Relaxed surfaces of Al14Sb17 (R3m)

Miller indices refer to the conventional cell with roughly a = 17.4 Å, c = 21.3 Å. A slab's termination, or an adsorbate's site, needn't be the most stable one. Unless it was free, the lattice is the bulk crystal's, which may come from another functional.

A (10-11) slab (28 Al and 34 Sb atoms), relaxed in r2SCAN+rVV10 with the first 24 atoms held:
62
Lattice="12.2843 0 0 0.0757 12.2841 0 0 0 26.6964" pbc="T T F"
Sb 4.703 4.564 11.73
Sb 7.768 7.609 11.73
Sb 1.658 1.463 11.778
Sb 7.707 1.473 11.753
Sb 10.84 4.586 11.753
Sb 1.613 7.673 11.754
Sb 10.887 10.635 11.778
Sb 4.677 10.718 11.754
Al 9.322 2.981 13.275
Al 3.162 3.065 13.301
Al 0.124 6.128 13.305
Al 6.22 6.102 13.279
Al 9.276 9.141 13.301
Al 3.15 9.19 13.314
Al 0.112 12.247 13.305
Al 6.231 12.198 13.305
Sb 4.636 1.468 14.844
Sb 7.768 4.545 14.776
Sb 1.613 4.568 14.84
Sb 4.696 7.635 14.821
Sb 10.864 7.658 14.844
Sb 7.782 10.699 14.84
Sb 10.814 1.479 14.862
Sb 1.634 10.716 14.871
Sb 7.989 4.322 8.432
Sb 4.342 1.868 8.478
Sb 1.785 4.483 8.503
Sb 4.926 7.404 8.529
Sb 10.466 7.954 8.478
Sb 7.866 10.526 8.503
Sb 1.367 10.985 8.513
Al 3.14 9.201 8.664
Al 6.182 0.218 8.755
Al 12.104 6.104 8.755
Sb 9.473 0.096 9.97
Sb 12.205 2.811 9.97
Al 6.29 3.151 10.041
Al 9.17 6.013 10.041
Al 3.132 0.012 10.09
Al 12.329 9.152 10.09
Al 3.178 6.115 10.205
Al 6.226 9.144 10.205
Al 6.3 2.901 16.369
Al 0.049 2.975 16.444
Al 9.421 6.002 16.369
Al 9.385 12.253 16.444
Al 3.157 6.264 16.455
Al 6.077 9.165 16.455
Al 0.261 9.249 16.566
Al 3.11 12.08 16.566
Al 3.216 2.829 16.944
Al 9.512 9.086 16.944
Sb 7.531 1.233 18.013
Sb 11.081 4.761 18.013
Al 7.312 5.004 17.973
Sb 1.476 1.396 18.119
Sb 4.694 4.635 18.081
Sb 7.696 7.619 18.081
Sb 2.131 8.105 18.139
Sb 4.242 10.203 18.139
Sb 10.955 10.817 18.119
Sb 8.918 3.387 19.31
